Relaxed structures from a DFT study of these cases:
- an O vacancy near the interface of amorphous Al2O3 on amorphous InGaZnO4
- an O vacancy with added 2 H near the interface of amorphous Al2O3 on amorphous InGaZnO4

They can include metastable forms and reference structures, such as a clean host or a free molecule. Learned potentials proposed many of the starting structures, and made any amorphous part.

A periodic cell (Al52Ga20H2In20O157Zn20, charge +4), relaxed in r2SCAN:
271
Lattice="11 0 0 0 11 0 0 0 25.6374" pbc="T T T"
Ga 8.283 3.732 0.338
O 7.569 9.452 0.262
O 0.287 9.899 0.256
O 5.569 7.094 0.377
In 2.588 3.916 0.482
Zn 6.969 0.251 0.704
Zn 3.586 0.517 0.673
Ga 5.688 5.28 1.03
O 8.908 5.344 1.048
In 3.535 7.464 1.105
O 1.384 7.706 1.146
In 9.425 9.085 1.07
O 5.969 3.267 1.155
In 10.928 6.128 1.174
O 3.841 5.332 1.353
O 3.171 2.195 1.638
O 9.124 2.662 1.61
O 3.343 9.803 1.601
Zn 0.021 2.892 1.673
O 0.445 0.968 1.758
Zn 1.468 9.634 1.858
O 0.929 4.494 2.19
O 5.816 0.311 2.349
O 8.777 10.629 2.433
O 9.649 7.534 2.539
Ga 5.779 2.147 2.554
O 6.378 5.623 2.81
Zn 8.421 5.83 2.923
Ga 10.355 0.311 3.071
O 4.302 7.694 3.083
Ga 2.858 2.029 3.431
Zn 8.846 2.893 3.499
O 0.385 9.738 3.502
In 4.255 9.89 3.497
O 7.142 2.121 3.82
O 1.035 6.727 3.763
O 4.598 2.725 3.887
Zn 4.971 4.735 3.916
Ga 1.341 4.884 3.983
Ga 10.717 7.998 3.993
In 7.341 10.938 4.107
O 2.926 0.391 4.221
O 9.352 4.58 4.217
O 1.641 3.021 4.332
Zn 2.856 7.145 4.268
In 6.016 7.339 4.319
O 10.098 1.484 4.465
O 5.996 9.407 4.484
O 3.214 5.221 4.603
O 7.923 6.925 4.98
Zn 1.581 10.213 5.04
O 2.947 8.852 5.136
O 8.729 10.053 5.43
Ga 5.759 2.47 5.467
O 6.176 4.29 5.502
Zn 0.162 2.919 5.625
O 10.651 8.175 5.807
O 0.862 4.887 5.93
In 8.28 5.016 5.914
O 6.603 0.935 5.957
O 5.1 6.845 6.195
In 9.728 0.546 6.412
In 2.82 4.089 6.408
O 4.203 2.424 6.628
In 8.627 8.252 6.559
Zn 0.29 6.538 6.695
O 0.76 10.758 6.724
In 3.845 8.289 6.939
Zn 2.822 0.927 7.036
O 9.767 2.623 7.015
O 1.561 2.496 7.137
Zn 5.693 5.36 7.341
O 9.403 6.327 7.331
O 4.168 10.391 7.335
O 1.712 7.676 7.614
In 6.337 10.833 7.666
O 7.441 4.459 7.774
O 7.052 8.838 7.837
Ga 0.736 9.268 7.832
O 8.43 0.437 8.1
O 4.024 4.577 8.152
In 8.086 2.563 8.453
Ga 4.402 2.673 8.582
O 6.081 1.874 8.686
In 0.267 3.042 8.692
O 10.085 9.079 8.712
Zn 8.641 5.543 8.947
O 4.19 8.273 9.041
O 3.304 1.147 9.094
Ga 3.842 10.182 9.245
O 1.903 9.778 9.281
O 5.976 6.003 9.495
O 9.478 3.841 9.565
Zn 2.162 7.693 9.591
In 6.298 8.107 9.639
O 10.87 1.269 9.771
O 5.65 10.366 9.909
In 9.347 10.886 9.915
Zn 1.602 0.548 10.013
O 1.672 3.907 9.967
Ga 4.402 5.235 10.09
O 8.273 7.001 10.238
Ga 9.892 7.912 10.223
O 4.464 3.373 10.407
O 0.428 6.994 10.433
Zn 6.14 1.352 10.585
O 8.095 1.486 10.574
O 3.062 6.41 10.745
Ga 2.804 2.988 11.181
Zn 7.06 5.646 11.38
O 9.596 9.392 11.376
In 9.366 2.817 11.496
In 1.166 5.355 11.528
O 3.366 9.342 11.597
O 2.214 1.332 11.669
O 5.881 8.343 11.944
O 5.197 5.796 12.022
Ga 4.173 7.412 11.966
Zn 5.111 10.24 12.046
O 0.011 3.671 12.246
O 5.325 1.125 12.273
O 8.024 4.264 12.28
O 2.688 4.164 12.581
O 10.196 0.963 12.8
Ga 1.027 1.257 13.02
Ga 2.244 9.231 13.058
Ga 9.764 9.074 13.186
Zn 4.319 4.643 13.376
O 3.233 7.679 13.544
O 0.504 8.466 13.453
O 0.574 5.73 13.594
O 8.412 7.924 13.641
Ga 6.65 8.356 13.697
Ga 5.954 1.82 13.813
O 5.847 3.657 13.928
O 1.711 10.768 13.939
Al 7.694 3.978 14.001
Al 0.146 4.071 13.984
O 6.158 10.114 14.044
O 7.719 2.09 14.35
O 0.903 2.469 14.382
Al 0.686 7.099 14.625
In 9.639 1.422 14.757
O 9.508 3.819 14.75
O 7.388 5.58 14.86
H 8.41 10.04 14.979
O 9.38 10.146 15.001
O 4.104 5.75 15.229
O 5.73 7.627 15.243
Al 3.712 7.609 15.343
O 3.539 9.544 15.266
O 5.064 1.286 15.401
Al 5.079 10.494 15.372
Al 5.793 5.719 15.736
Al 8.65 6.562 15.734
O 2.03 6.919 15.715
O 10.291 7.277 15.674
Al 2.048 10.469 15.699
O 3.066 3.462 15.865
O 0.724 4.373 16.026
Al 1.453 2.594 16.114
Al 2.518 5.17 16.07
O 2.226 1.046 16.378
O 8.221 8.222 16.409
O 0.625 9.611 16.375
Al 4.546 2.718 16.45
Al 9.939 8.897 16.455
O 10.541 2.011 16.553
H 7.294 2.234 16.624
Al 10.038 3.833 16.605
O 5.737 4.085 16.633
O 8.849 5.151 16.921
O 5.607 9.761 16.866
Al 6.55 8.222 16.964
O 3.997 7.707 17.332
O 7.668 2.651 17.417
O 6.599 6.336 17.357
Al 7.24 4.485 17.515
O 2.795 10.204 17.762
O 2.643 5.299 17.861
O 4.253 1.967 18.031
Al 4.267 9.334 17.951
O 1.494 2.686 18.091
Al 1.105 9.594 18.131
Al 2.585 1.078 18.224
O 10.032 3.497 18.434
O 10.167 9.112 18.408
Al 2.882 6.926 18.474
Al 10.803 1.877 18.642
O 1.413 7.919 18.602
O 6.397 0.412 18.736
Al 1.396 4.371 18.727
O 6.803 8.469 18.738
O 0.815 0.256 18.776
O 9.223 0.936 18.942
Al 7.613 1.643 18.903
O 0.171 5.636 18.864
Al 7.264 6.788 19.131
O 7.554 4.69 19.25
Al 9.491 4.988 19.292
O 9.019 6.78 19.275
Al 10.767 7.347 19.265
Al 5.008 1.329 19.555
Al 9.457 10.308 19.64
O 4.581 9.385 19.676
Al 6.354 9.862 19.881
O 3.265 0.826 19.979
O 3.597 6.699 20.087
O 6.465 2.565 20.23
O 0.435 1.958 20.426
O 1.983 4.22 20.407
O 6.096 6.297 20.362
O 7.987 10.204 20.544
Al 0.97 0.221 20.688
Al 6.324 4.54 20.734
O 1.971 9.703 20.753
O 5.55 0.336 21.009
O 9.832 4.666 20.987
O 0.147 7.396 20.994
Al 3.694 10.269 21.048
O 10.453 10.34 21.045
Al 3.068 5.408 21.148
Al 5.015 7.497 21.161
Al 1.308 2.973 21.511
O 4.525 4.365 21.516
O 6.294 8.722 21.487
Al 1.662 8.165 21.769
Al 6.721 1.516 21.886
Al 0.123 5.751 21.885
O 3.617 8.455 22.004
O 1.921 6.28 22.186
Al 7.652 9.59 22.183
O 8.354 2.282 22.28
O 7.255 4.795 22.274
O 1.01 0.472 22.491
O 2.7 2.434 22.512
Al 8.94 4.174 22.454
O 0.497 3.991 22.673
O 3.841 10.919 22.814
Al 4.197 3.257 22.885
Al 10.64 10.232 22.863
O 5.087 6.636 22.973
O 9.122 9.057 23.001
O 7.04 0.049 23.062
O 5.671 2.327 23.077
O 9.809 5.923 23.111
Al 2.455 0.841 23.328
O 0.801 8.854 23.272
Al 6.546 5.791 23.584
Al 4.127 8.012 23.637
Al 9.281 7.439 23.784
Al 5.356 10.87 23.75
Al 8.794 1.728 23.92
O 7.544 7.182 24.122
O 10.061 0.52 24.205
O 9.365 3.536 24.228
O 5.365 9.154 24.254
Al 0.142 3.936 24.373
O 4.107 3.49 24.635
O 2.828 7.97 24.765
O 2.156 0.509 24.983
Al 5.771 2.682 24.995
O 6.606 4.623 24.964
Al 1.044 8.376 25.024
O 5.235 0.848 25.239
O 7.545 1.974 25.177
O 1.022 5.169 25.229
O 10.266 7.652 25.239
Al 6.567 8.241 25.184
O 0.649 2.579 25.368
Al 0.469 0.732 25.54

A periodic cell (Al52Ga20H2In20O157Zn20, charge +4), relaxed in r2SCAN:
271
Lattice="11 0 0 0 11 0 0 0 25.6374" pbc="T T T"
O 0.279 9.894 0.245
Ga 8.278 3.727 0.324
O 7.558 9.44 0.269
O 5.558 7.086 0.352
In 2.584 3.919 0.476
Zn 6.948 0.239 0.678
Zn 3.577 0.52 0.673
Ga 5.69 5.28 1.001
O 8.919 5.332 1.036
O 5.96 3.265 1.141
In 3.537 7.467 1.091
O 1.385 7.704 1.13
In 9.423 9.082 1.062
In 10.933 6.125 1.158
O 3.846 5.329 1.358
O 3.16 2.198 1.636
O 9.112 2.656 1.6
O 3.342 9.81 1.603
Zn 0.008 2.891 1.65
O 0.442 0.97 1.751
Zn 1.469 9.635 1.836
O 0.933 4.481 2.174
O 5.815 0.303 2.335
O 8.794 10.617 2.442
Ga 5.788 2.134 2.528
O 9.657 7.527 2.528
O 6.407 5.632 2.773
Zn 8.447 5.815 2.912
O 4.343 7.71 3.048
Ga 10.367 0.313 3.074
Ga 2.866 2.035 3.428
Zn 8.856 2.895 3.492
O 0.398 9.741 3.481
In 4.266 9.903 3.492
O 1.073 6.742 3.71
O 7.155 2.112 3.789
Zn 4.995 4.736 3.843
O 4.616 2.731 3.864
Ga 1.351 4.906 3.951
Ga 10.744 7.994 3.963
In 7.373 10.935 4.098
O 2.94 0.412 4.248
O 9.412 4.574 4.2
Zn 2.901 7.147 4.226
In 6.073 7.356 4.26
O 1.681 3.05 4.357
O 10.122 1.5 4.463
O 3.249 5.23 4.546
O 6.022 9.415 4.465
O 7.961 6.918 4.979
Zn 1.576 10.202 5.027
O 2.952 8.854 5.089
Ga 5.802 2.471 5.418
O 6.265 4.279 5.425
O 8.756 10.093 5.459
Zn 0.158 2.976 5.612
O 10.696 8.2 5.769
O 6.641 0.948 5.931
O 0.891 4.949 5.901
In 8.411 5.028 5.935
O 5.103 6.878 6.108
In 2.829 4.098 6.324
In 9.758 0.597 6.434
In 8.681 8.267 6.541
O 4.236 2.48 6.588
Zn 0.376 6.609 6.709
O 0.803 10.807 6.713
In 3.866 8.327 6.889
Zn 2.829 0.968 6.959
O 9.753 2.72 6.982
O 1.573 2.565 7.139
Zn 5.735 5.328 7.069
O 4.188 10.44 7.23
O 9.488 6.356 7.321
O 1.76 7.74 7.647
In 6.418 10.864 7.643
O 7.438 4.593 7.788
O 7.085 8.845 7.794
Ga 0.804 9.344 7.87
O 4.106 4.676 8.034
O 8.497 0.497 8.138
Ga 4.467 2.698 8.524
In 8.134 2.658 8.461
O 6.153 1.957 8.624
In 0.35 3.155 8.72
O 10.177 9.152 8.752
O 3.348 1.223 9.02
Zn 8.672 5.65 8.959
O 4.221 8.327 8.979
Ga 3.894 10.273 9.12
O 1.986 9.883 9.27
O 9.55 3.939 9.54
In 6.33 8.198 9.623
O 10.946 1.362 9.748
Zn 2.289 7.808 9.679
O 5.679 10.492 9.745
Ga 4.381 5.286 9.82
O 6.011 6.096 9.879
Zn 1.685 0.651 10.005
O 1.787 4.025 10.002
In 9.421 10.982 9.983
O 8.401 7.116 10.207
O 4.533 3.47 10.316
Ga 10.029 8.003 10.282
Zn 6.195 1.35 10.528
O 0.593 7.091 10.527
O 8.134 1.619 10.561
O 3.271 6.425 10.807
Ga 2.939 3.08 11.209
O 9.72 9.482 11.415
In 9.438 2.939 11.479
Zn 7.196 5.979 11.513
In 1.292 5.414 11.634
O 3.277 9.338 11.613
O 2.301 1.43 11.665
O 5.851 8.556 11.7
Ga 4.256 7.514 12.002
Zn 4.984 10.307 12.095
O 5.315 1.192 12.207
O 0.147 3.671 12.253
O 8.205 4.51 12.254
O 2.957 4.269 12.602
O 10.184 1.116 12.681
O 5.636 6.369 12.817
Ga 1.025 1.305 12.936
Ga 2.12 9.156 13.038
Ga 9.648 9.064 13.245
Zn 4.557 4.814 13.436
O 8.277 7.865 13.383
O 0.44 8.367 13.454
O 3.216 7.678 13.554
Ga 6.498 8.13 13.594
O 0.558 5.654 13.658
Ga 5.933 1.803 13.786
O 6.157 3.598 13.888
Al 7.796 4.328 13.93
O 1.615 10.756 13.868
Al 0.091 3.999 14.029
O 5.891 9.946 13.962
H 7.425 0.147 14.332
O 7.591 1.109 14.408
O 0.878 2.409 14.389
In 9.705 1.17 14.728
O 9.339 3.614 14.683
Al 0.611 7.053 14.657
O 9.52 10.063 14.844
O 7.401 5.701 14.962
O 4.963 1.299 15.334
O 4.092 5.727 15.277
O 3.415 9.523 15.31
Al 4.944 10.472 15.345
Al 3.657 7.607 15.365
O 5.672 7.649 15.37
Al 1.933 10.464 15.628
O 1.983 6.871 15.716
O 10.215 7.244 15.7
Al 5.771 5.804 15.833
O 3 3.437 15.874
O 0.596 4.291 15.995
Al 8.597 6.562 16.009
Al 1.402 2.541 16.127
Al 2.483 5.144 16.059
Al 9.888 8.972 16.273
O 2.189 0.996 16.383
O 8.2 8.278 16.44
O 0.601 9.585 16.401
O 10.487 1.914 16.536
Al 4.482 2.7 16.464
Al 9.955 3.68 16.624
O 5.691 4.08 16.625
H 7.197 2.096 16.685
Al 6.525 8.338 16.936
O 5.516 9.824 16.867
O 8.823 5.027 16.958
O 7.613 2.577 17.415
O 6.669 6.318 17.383
O 3.951 7.688 17.354
Al 7.189 4.406 17.538
O 2.588 5.264 17.85
O 2.753 10.185 17.859
O 4.217 1.934 18.036
Al 4.217 9.315 17.978
O 1.446 2.652 18.088
Al 2.547 1.022 18.24
Al 1.056 9.557 18.152
O 9.981 3.417 18.452
Al 2.838 6.891 18.473
O 10.167 9.085 18.472
O 1.381 7.875 18.606
Al 10.775 1.825 18.687
Al 1.356 4.337 18.731
O 6.75 8.486 18.721
O 0.777 0.234 18.802
O 6.364 0.389 18.759
Al 7.59 1.606 18.937
O 0.121 5.592 18.858
O 9.193 0.898 18.973
Al 7.224 6.813 19.116
O 8.973 6.737 19.225
Al 10.721 7.33 19.24
O 7.518 4.607 19.265
Al 9.446 4.94 19.277
Al 4.976 1.306 19.573
O 4.557 9.339 19.708
Al 9.442 10.266 19.661
Al 6.322 9.854 19.903
O 3.24 0.811 20.008
O 3.574 6.668 20.077
O 6.426 2.528 20.248
O 6.074 6.287 20.341
O 1.966 4.193 20.402
O 0.414 1.938 20.451
O 7.962 10.175 20.555
Al 0.94 0.199 20.71
Al 6.301 4.528 20.731
O 1.932 9.679 20.763
O 5.525 0.304 21.029
O 9.794 4.652 20.98
O 0.096 7.373 20.981
Al 3.043 5.389 21.145
Al 4.982 7.496 21.129
Al 3.656 10.239 21.061
O 10.418 10.342 21.082
Al 1.297 2.957 21.518
O 4.505 4.351 21.512
O 6.28 8.693 21.498
Al 1.618 8.14 21.759
Al 6.699 1.497 21.889
Al 0.086 5.734 21.865
O 3.589 8.435 21.998
O 1.886 6.265 22.168
Al 7.634 9.569 22.194
O 8.332 2.269 22.279
O 7.23 4.783 22.269
Al 8.912 4.155 22.448
O 0.996 0.454 22.512
O 2.685 2.426 22.526
O 0.475 3.981 22.662
O 3.815 10.896 22.823
Al 4.183 3.251 22.885
Al 10.618 10.218 22.882
O 5.066 6.62 22.966
O 9.102 9.045 23.02
O 7.029 0.037 23.07
O 5.651 2.311 23.078
O 9.791 5.903 23.113
Al 2.441 0.832 23.337
O 0.774 8.829 23.269
Al 6.53 5.788 23.573
Al 4.119 8.001 23.624
Al 5.338 10.861 23.741
Al 9.272 7.423 23.783
Al 8.775 1.714 23.915
O 7.533 7.172 24.116
O 10.041 0.51 24.216
O 9.349 3.522 24.222
O 5.357 9.145 24.244
Al 0.127 3.936 24.361
O 4.102 3.493 24.634
O 2.824 7.968 24.756
O 2.146 0.509 24.993
Al 5.76 2.673 24.987
O 6.606 4.619 24.955
Al 1.038 8.366 25.015
O 5.22 0.84 25.232
O 7.529 1.962 25.173
O 1.021 5.163 25.215
O 10.258 7.641 25.239
Al 6.561 8.236 25.172
O 0.635 2.577 25.356
Al 0.456 0.731 25.535

A periodic cell (Al52Ga20H2In20O157Zn20, charge +4), relaxed in r2SCAN:
271
Lattice="11 0 0 0 11 0 0 0 25.6374" pbc="T T T"
O 0.289 9.898 0.243
Ga 8.271 3.734 0.343
O 7.566 9.455 0.256
O 5.555 7.092 0.361
In 2.583 3.914 0.465
Zn 6.977 0.261 0.701
Zn 3.6 0.522 0.68
Ga 5.683 5.281 1.022
O 8.898 5.345 1.048
O 5.973 3.27 1.134
In 3.526 7.462 1.115
In 9.422 9.09 1.077
In 10.923 6.124 1.184
O 1.376 7.706 1.15
O 3.835 5.33 1.334
O 3.165 2.203 1.629
O 9.115 2.66 1.61
O 3.337 9.805 1.593
O 0.44 0.967 1.75
Zn 0.014 2.889 1.664
Zn 1.462 9.639 1.86
O 0.921 4.489 2.183
O 5.803 0.323 2.32
O 8.774 10.636 2.435
Ga 5.773 2.154 2.537
O 9.64 7.535 2.539
O 6.374 5.637 2.794
Zn 8.411 5.832 2.926
Ga 10.354 0.32 3.076
O 4.301 7.707 3.079
Ga 2.857 2.048 3.429
Zn 8.848 2.903 3.507
O 0.373 9.739 3.497
In 4.244 9.904 3.492
O 1.037 6.732 3.737
O 7.138 2.126 3.799
O 4.6 2.74 3.867
Zn 4.975 4.752 3.914
Ga 1.331 4.892 3.98
Ga 10.714 7.992 3.992
In 7.353 10.957 4.117
O 2.909 0.402 4.205
O 9.34 4.593 4.226
O 1.63 3.028 4.33
Zn 2.859 7.148 4.273
In 6.02 7.365 4.307
O 10.089 1.489 4.473
O 5.994 9.437 4.472
O 3.205 5.224 4.575
O 7.917 6.945 4.988
Zn 1.563 10.225 5.04
O 2.929 8.865 5.123
Ga 5.777 2.493 5.452
O 6.183 4.316 5.483
O 8.725 10.075 5.463
Zn 0.163 2.935 5.637
O 10.641 8.161 5.8
O 0.858 4.912 5.929
In 8.276 5.039 5.932
O 6.67 0.986 5.968
O 5.062 6.87 6.147
In 9.727 0.563 6.449
In 2.83 4.111 6.393
O 4.211 2.415 6.574
In 8.63 8.264 6.573
Zn 0.271 6.55 6.732
O 0.757 10.768 6.726
In 3.835 8.317 6.924
Zn 2.831 0.968 7.005
O 9.778 2.643 7.032
O 1.562 2.531 7.148
Zn 5.662 5.418 7.342
O 4.179 10.431 7.294
O 9.37 6.35 7.378
O 1.707 7.693 7.647
In 6.358 10.876 7.662
O 7.426 4.45 7.77
O 7.05 8.883 7.837
Ga 0.765 9.303 7.876
O 4.023 4.558 8.101
O 8.457 0.463 8.175
In 8.108 2.59 8.468
Ga 4.433 2.732 8.533
O 6.101 1.897 8.664
In 0.285 3.11 8.706
O 10.125 9.103 8.755
Zn 8.492 5.593 8.994
O 4.156 8.331 9.022
O 3.331 1.223 9.072
Ga 3.828 10.243 9.185
O 5.978 6.127 9.299
O 1.921 9.862 9.281
O 9.477 3.895 9.583
Zn 2.256 7.646 9.613
In 6.267 8.175 9.633
O 10.875 1.339 9.784
O 5.61 10.415 9.903
Zn 1.622 0.64 9.983
O 1.686 3.914 10.042
In 9.377 10.939 10.007
Ga 4.676 5.275 10.248
O 8.34 7.07 10.293
Ga 9.999 7.94 10.258
O 4.575 3.413 10.401
O 0.533 6.998 10.521
Zn 6.111 1.401 10.565
O 8.076 1.535 10.683
O 3.205 6.366 10.793
Ga 2.914 3.014 11.18
O 9.676 9.412 11.411
In 9.406 2.913 11.499
In 1.236 5.313 11.635
O 3.291 9.278 11.583
O 2.278 1.365 11.657
Zn 7.511 6.239 11.918
O 5.848 8.413 11.911
Ga 4.209 7.428 11.998
Zn 4.95 10.29 12.001
O 5.438 5.855 12.074
O 5.208 1.185 12.224
O 0.116 3.542 12.358
O 8.236 4.491 12.388
O 2.858 4.167 12.618
O 10.178 0.978 12.699
Ga 0.99 1.309 12.911
H 7.997 1.009 12.984
Ga 2.125 9.136 12.991
Ga 9.696 9.06 13.234
O 8.249 7.831 13.33
Zn 4.516 4.655 13.382
O 0.457 8.335 13.434
O 3.236 7.66 13.555
O 0.475 5.612 13.653
Ga 6.59 8.466 13.717
O 7.778 1.45 13.822
Ga 5.913 1.74 13.782
O 1.643 10.724 13.83
O 6.067 3.563 13.997
Al 7.768 4.156 14.023
O 5.91 10.141 13.986
Al 0.071 3.952 14.135
O 0.801 2.293 14.455
Al 0.608 7.013 14.637
In 9.73 1.137 14.773
O 9.329 3.558 14.828
O 9.489 10.031 14.839
O 7.418 5.634 14.982
O 4.125 5.718 15.23
Al 3.653 7.576 15.344
O 5.7 7.678 15.287
O 3.442 9.505 15.333
O 5.054 1.296 15.392
Al 4.924 10.504 15.373
Al 1.944 10.457 15.573
O 1.99 6.833 15.686
O 10.216 7.264 15.671
Al 5.782 5.758 15.828
O 3.05 3.403 15.853
O 0.637 4.235 15.993
Al 2.468 5.093 16.048
Al 8.623 6.546 16.014
Al 1.429 2.512 16.154
Al 9.897 8.97 16.284
O 2.245 0.961 16.361
O 8.193 8.275 16.415
O 0.617 9.596 16.37
Al 4.553 2.718 16.462
O 10.499 1.837 16.637
Al 9.734 3.515 16.72
O 5.702 4.107 16.711
Al 6.526 8.271 16.944
O 5.543 9.84 16.902
O 8.9 5.115 17.067
O 3.961 7.651 17.335
O 7.954 2.779 17.371
O 6.659 6.37 17.355
Al 7.245 4.409 17.544
H 6.269 0.065 17.711
O 2.517 5.234 17.835
O 2.788 10.183 17.88
O 4.287 1.898 18.013
Al 4.206 9.259 17.998
O 1.536 2.594 18.082
Al 1.079 9.583 18.115
Al 2.6 1.017 18.23
Al 2.792 6.854 18.448
O 10.164 9.136 18.428
O 10.273 3.523 18.509
O 6.486 0.469 18.585
O 1.398 7.926 18.6
Al 10.853 1.806 18.681
Al 1.176 4.314 18.662
O 6.717 8.484 18.722
O 0.803 0.214 18.82
Al 7.708 1.8 18.79
O 0.123 5.736 18.856
O 9.223 0.961 19.022
Al 7.222 6.8 19.133
Al 9.475 5.057 19.234
O 7.533 4.727 19.274
O 8.963 6.845 19.269
Al 10.719 7.422 19.26
Al 5.003 1.38 19.578
O 4.568 9.362 19.717
Al 9.456 10.306 19.656
O 3.306 0.818 20.009
Al 6.327 9.755 19.992
O 6.464 2.565 20.135
O 3.553 6.677 20.053
O 1.879 4.207 20.349
O 6.05 6.311 20.354
O 0.438 1.913 20.459
O 7.983 10.091 20.525
Al 0.933 0.189 20.729
Al 6.302 4.561 20.722
O 1.931 9.678 20.771
O 5.686 0.335 20.89
O 9.788 4.704 20.944
O 0.096 7.427 20.999
Al 3.623 10.228 21.041
Al 2.999 5.367 21.07
O 10.409 10.35 21.096
Al 4.958 7.459 21.186
Al 1.282 2.978 21.503
O 4.487 4.35 21.457
O 6.267 8.687 21.536
Al 0.079 5.758 21.836
Al 1.622 8.137 21.778
Al 6.763 1.509 21.862
O 3.582 8.431 22.018
O 1.881 6.25 22.139
Al 7.664 9.556 22.202
O 8.367 2.286 22.267
O 7.235 4.792 22.26
Al 8.942 4.193 22.436
O 1.028 0.428 22.521
O 2.68 2.447 22.502
O 0.428 3.975 22.649
O 3.881 10.944 22.749
Al 4.192 3.261 22.854
Al 10.634 10.218 22.902
O 7.033 0.033 23.032
O 5.671 2.327 23.013
O 5.066 6.615 22.975
O 9.118 9.047 23.039
O 9.787 5.917 23.097
Al 2.479 0.845 23.318
O 0.784 8.823 23.286
Al 6.539 5.787 23.581
Al 4.117 7.992 23.652
Al 5.364 10.861 23.741
Al 9.275 7.423 23.801
Al 8.811 1.751 23.919
O 7.53 7.182 24.116
O 10.061 0.527 24.209
O 9.352 3.545 24.23
O 5.351 9.15 24.251
Al 0.131 3.941 24.363
O 4.113 3.487 24.603
O 2.818 7.953 24.771
O 6.604 4.618 24.949
O 2.18 0.513 24.974
Al 5.773 2.687 24.97
Al 1.036 8.36 25.036
O 5.23 0.858 25.206
O 7.54 1.969 25.157
O 1.015 5.171 25.218
Al 6.56 8.243 25.186
O 10.256 7.64 25.255
O 0.652 2.58 25.353
Al 0.486 0.733 25.532
